Relaxed structures: Pnma Li3PO4(101) on P4/nmm BaHfN2(001)

1 cell of Li3PO4(101) on 4 of BaHfN2(001), with [010] along [110]; the film is strained by +1.5% and −3.8% in the plane and +1.1% along its normal. The learned potential PET-MAD placed the film on the substrate, for up to three pairs of terminations. DFT then relaxed up to 6 Å on each side of the interface, with the rest of the substrate held and the rest of the film rigid, and the same atoms of each slab alone.

The interface (24 Ba, 24 Hf, 48 Li, 48 N, 64 O and 16 P atoms), relaxed in r2SCAN+rVV10:
224
Lattice="4.1228 4.1228 0 -8.2456 8.2456 0 0 0 56" pbc="T T F"
Ba 0.004 2.057 6.992
Ba -4.119 6.18 6.992
Ba 0.004 6.18 6.992
Ba -4.119 10.303 6.992
N -2.068 4.116 7.341
N 2.055 4.116 7.341
N -6.191 8.239 7.341
N -2.068 8.239 7.341
Hf -2.062 4.12 9.304
Hf 2.061 4.12 9.304
Hf -6.185 8.243 9.304
Hf -2.062 8.243 9.304
N 0 4.122 10.025
N 4.123 4.122 10.025
N -2.06 6.182 10.027
N 2.063 6.182 10.027
N -4.123 8.244 10.025
N 0 8.244 10.025
N -6.183 10.305 10.027
N -2.06 10.305 10.027
Hf 0.001 2.061 10.737
Hf -4.122 6.184 10.737
Hf 0.001 6.183 10.737
Hf -4.122 10.306 10.737
N 0 2.061 12.715
N -4.123 6.184 12.715
N 0 6.184 12.715
N -4.123 10.307 12.715
Ba -2.061 4.123 12.933
Ba 2.061 4.123 12.933
Ba -6.184 8.246 12.933
Ba -2.061 8.246 12.933
Ba 0 2.061 15.465
Ba -4.123 6.184 15.465
Ba 0 6.184 15.465
Ba -4.123 10.307 15.465
N -2.061 4.123 15.682
N 2.061 4.123 15.682
N -6.184 8.246 15.682
N -2.061 8.246 15.682
Hf -2.061 4.123 17.662
Hf 2.061 4.123 17.662
Hf -6.184 8.246 17.662
Hf -2.061 8.246 17.662
N 0 0 18.377
N -2.061 2.061 18.377
N 2.061 2.061 18.377
N -4.123 4.123 18.377
N 0 4.123 18.377
N -6.184 6.184 18.377
N -2.061 6.184 18.377
N -4.123 8.246 18.377
Hf 0 2.061 19.091
Hf -4.123 6.184 19.091
Hf 0 6.184 19.091
Hf -4.123 10.307 19.091
N 0 2.061 21.071
N -4.123 6.184 21.071
N 0 6.184 21.071
N -4.123 10.307 21.071
Ba -2.061 4.123 21.289
Ba 2.061 4.123 21.289
Ba -6.184 8.246 21.289
Ba -2.061 8.246 21.289
Ba 0 2.061 23.82
Ba -4.123 6.184 23.82
Ba 0 6.184 23.82
Ba -4.123 10.307 23.82
N -2.061 4.123 24.038
N 2.061 4.123 24.038
N -6.184 8.246 24.038
N -2.061 8.246 24.038
Hf -2.052 4.111 26.012
Hf 2.062 4.126 26.021
Hf -2.073 8.25 25.997
Hf -6.197 8.257 26.021
N -0.006 0.013 26.75
N -2.055 2.058 26.749
N 2.055 2.07 26.735
N 0.007 4.119 26.738
N -2.052 6.183 26.678
N -0.007 8.227 26.668
N -4.135 8.268 26.742
N -2.089 10.311 26.723
Hf -4.122 6.169 27.345
Hf 0 6.177 27.437
Hf 0 2.072 27.499
Hf -4.15 10.333 27.474
N -4.087 6.1 29.276
N -0.037 6.252 29.41
N -0.031 2.068 29.474
Ba -2.02 8.2 29.504
N -4.173 10.305 29.46
Ba -2.276 4.249 29.827
Ba 2.018 4.275 29.788
Ba -5.984 8.127 29.768
Li 0.051 2.331 31.36
Li -3.889 10.298 31.354
O -2.229 9.512 31.849
O -4.605 7.258 32.061
O 1.38 3.332 32.245
O -4.014 4.814 32.601
P -5.103 5.919 32.593
O -1.172 1.839 32.698
Li -3.083 8.03 32.68
Li -0.147 7.08 32.963
O -4.561 10.943 33.088
O -6.459 9.267 33.187
Li 0.013 0.441 33.3
P 2.142 2.518 33.275
Li -2.479 5.066 33.58
O -1.899 6.844 33.6
P -1.614 2.292 34.085
O -5.579 6.194 34.052
Li -5.38 8.079 34.242
O -1.34 3.799 34.316
O 0.986 6.208 34.269
Li -3.304 10.205 34.381
Li 0.463 4.379 34.553
O 1.793 3.027 34.703
O -3.49 8.316 34.822
P -2.384 7.255 35.008
O -0.83 1.466 35.153
Li -4.771 5.456 35.495
O -2.948 5.994 35.706
Li 0.992 1.761 35.823
O -1.216 7.79 35.844
Li 3.02 3.798 35.867
Li -1.75 4.524 36.115
Li 0.292 6.609 36.07
O -6.061 8.527 36.164
O -3.707 10.888 36.176
Li -4.287 9.099 36.53
O 0.027 4.81 36.651
P -6.61 7.321 36.949
O -5.526 6.236 37.102
Li -1.236 1.928 37.196
O -2.582 3.29 37.266
O 0.535 2.522 37.611
O 2.293 4.278 37.606
Li -3.687 6.462 37.568
Li -1.633 8.516 37.575
P 0.777 4.042 37.75
O -3.455 8.276 38.051
O -7.064 7.773 38.354
P -3.051 3.763 38.656
O -2.81 5.282 38.796
O -0.445 7.648 38.798
Li -6.831 9.589 38.84
Li -4.764 11.658 38.834
O 0.31 4.515 39.14
Li -1.039 5.875 39.212
O -4.99 9.822 39.328
P -3.912 8.728 39.453
O -2.286 2.985 39.74
Li -6.247 6.936 39.864
O -4.458 7.507 40.22
O -2.701 9.275 40.233
Li -0.474 3.253 40.314
Li 1.58 5.298 40.312
O 3.066 4.138 40.636
Li -3.282 6.036 40.557
Li -1.219 8.113 40.56
O 0.7 1.783 40.65
Li -5.759 10.6 41.009
O -1.473 6.305 41.131
P 0.154 0.561 41.417
O -7.014 7.712 41.539
Li -2.721 3.413 41.661
O -4.067 4.774 41.73
Li -5.172 7.947 42.032
Li -3.117 10.001 42.039
O -0.949 4.007 42.075
O 0.809 5.763 42.071
P -0.708 5.526 42.215
O -4.939 9.761 42.516
O -0.303 1.012 42.818
P -4.535 5.247 43.12
Li -0.07 2.828 43.305
Li 1.997 4.897 43.298
O -4.295 6.767 43.26
O -1.929 9.132 43.263
O -1.175 6 43.605
Li -2.523 7.36 43.677
O 1.771 3.061 43.793
P -5.397 10.213 43.917
O -3.772 4.482 44.219
Li -7.723 8.409 44.328
Li 0.072 6.822 44.746
O -5.951 8.998 44.686
O -4.178 10.756 44.688
Li -1.961 4.731 44.759
Li -4.762 7.538 45.017
Li -2.696 9.6 45.029
O -0.799 3.234 45.109
O 1.516 5.616 45.209
Li 1.04 3.744 45.469
O -2.905 7.749 45.549
P -1.318 2.021 45.908
O -0.258 0.924 45.998
Li -4.198 4.968 46.131
O -5.56 6.286 46.144
O -2.377 5.493 46.534
Li -6.614 9.394 46.515
Li -4.604 11.4 46.511
P -2.208 7.021 46.708
O -0.662 7.308 46.665
O 1.848 2.938 46.924
Li 0.601 5.996 47.171
O -1.767 2.497 47.309
Li -1.383 4.287 47.567
P -5.986 6.675 47.592
O -3.394 10.577 47.747
O -5.802 8.203 47.781
O -2.698 7.507 48.062
O 0.326 4.496 48.165
Li -4.064 8.833 48.18
P 1.406 3.386 48.359
O -5.185 5.866 48.587
Li -1.121 8.237 48.634
Li -7.63 8.291 48.816
Li -1.069 1.719 48.886
O 0.763 2.166 49.042
O 2.642 4.008 49.038

The strained slab of Pnma Li3PO4(101) alone (48 Li, 64 O and 16 P atoms), relaxed in r2SCAN+rVV10:
128
Lattice="4.1228 4.1228 0 -8.2456 8.2456 0 0 0 30.24" pbc="T T F"
O -4.608 7.12 6.502
O -2.326 9.368 6.495
Li -2.766 7.527 6.648
Li -4.434 9.21 6.701
Li -0.379 3.325 6.841
O 1.373 3.407 6.948
P -5.227 5.883 7.183
Li 0.217 0.405 7.353
O -4.117 4.801 7.371
O -1.107 1.771 7.485
O -6.285 9.32 7.788
O -4.537 11.036 7.756
P 2.178 2.606 7.945
Li -0.198 7.207 7.954
O -1.989 6.836 8.233
Li -2.607 5.075 8.352
O -5.672 6.321 8.621
P -1.595 2.27 8.835
O -1.308 3.814 8.883
O 0.999 6.223 9.01
Li -5.451 8.122 9.026
Li -3.345 10.232 9.026
O 1.791 3.033 9.393
Li 0.476 4.399 9.394
O -3.563 8.343 9.546
P -2.468 7.28 9.636
O -0.87 1.567 9.996
Li -4.869 5.514 10.081
O -3.001 5.992 10.333
O -1.26 7.8 10.445
Li 0.983 1.777 10.517
Li 3.043 3.83 10.522
Li -1.791 4.543 10.789
Li 0.24 6.634 10.789
O -6.093 8.546 10.859
O -3.731 10.897 10.862
Li -4.313 9.119 11.217
O -0.01 4.818 11.332
P -6.64 7.331 11.631
O -5.55 6.247 11.767
Li -1.262 1.938 11.877
O -2.608 3.3 11.946
Li -3.713 6.473 12.248
O 0.51 2.533 12.291
O 2.268 4.289 12.287
Li -1.658 8.527 12.255
P 0.751 4.052 12.43
O -3.481 8.287 12.732
O -7.09 7.783 13.034
P -3.076 3.773 13.336
O -2.836 5.293 13.476
O -0.47 7.658 13.478
Li -6.857 9.599 13.521
Li -4.79 11.668 13.514
O 0.284 4.526 13.821
Li -1.064 5.886 13.893
O -5.016 9.832 14.009
P -3.938 8.739 14.133
O -2.312 2.996 14.421
Li -6.272 6.947 14.544
O -4.484 7.518 14.9
O -2.727 9.285 14.913
Li -0.5 3.264 14.995
Li 1.555 5.308 14.992
Li -3.308 6.046 15.238
Li -1.244 8.123 15.241
O 0.674 1.793 15.331
O 3.041 4.148 15.316
Li -5.784 10.61 15.689
O -1.499 6.316 15.811
P 0.128 0.572 16.097
O -7.04 7.722 16.219
Li -2.746 3.423 16.341
O -4.093 4.785 16.411
Li -5.197 7.957 16.713
Li -3.143 10.011 16.72
O -0.975 4.017 16.756
O 0.783 5.773 16.751
P -0.734 5.537 16.895
O -4.965 9.771 17.196
O -0.329 1.022 17.499
P -4.561 5.258 17.801
O -4.32 6.777 17.941
O -1.955 9.143 17.943
Li -0.096 2.838 17.986
Li 1.971 4.907 17.979
O -1.201 6.01 18.285
Li -2.549 7.37 18.357
O 1.745 3.071 18.473
P -5.422 10.223 18.598
O -3.798 4.492 18.899
Li -7.749 8.419 19.008
Li -1.987 4.742 19.439
Li 0.046 6.832 19.427
O -5.977 9.008 19.366
O -4.204 10.766 19.368
Li -4.788 7.548 19.698
Li -2.722 9.611 19.709
O -0.824 3.244 19.789
O 1.491 5.626 19.889
Li 1.015 3.754 20.149
O -2.931 7.76 20.229
P -1.344 2.032 20.589
O -0.284 0.935 20.678
Li -4.224 4.979 20.812
O -5.586 6.296 20.825
O -2.402 5.503 21.214
Li -6.64 9.404 21.195
Li -4.63 11.411 21.192
O -0.687 7.319 21.345
P -2.234 7.032 21.389
O 1.822 2.949 21.605
Li 0.576 6.006 21.852
O -1.792 2.508 21.99
Li -1.408 4.297 22.247
P -6.011 6.685 22.272
O -3.42 10.587 22.427
O -5.828 8.213 22.461
O -2.724 7.518 22.742
O 0.3 4.507 22.845
Li -4.09 8.843 22.86
P 1.381 3.396 23.04
O -5.211 5.877 23.267
Li -1.147 8.247 23.315
Li -7.656 8.301 23.496
Li -1.095 1.73 23.566
O 0.737 2.176 23.723
O 2.616 4.019 23.718
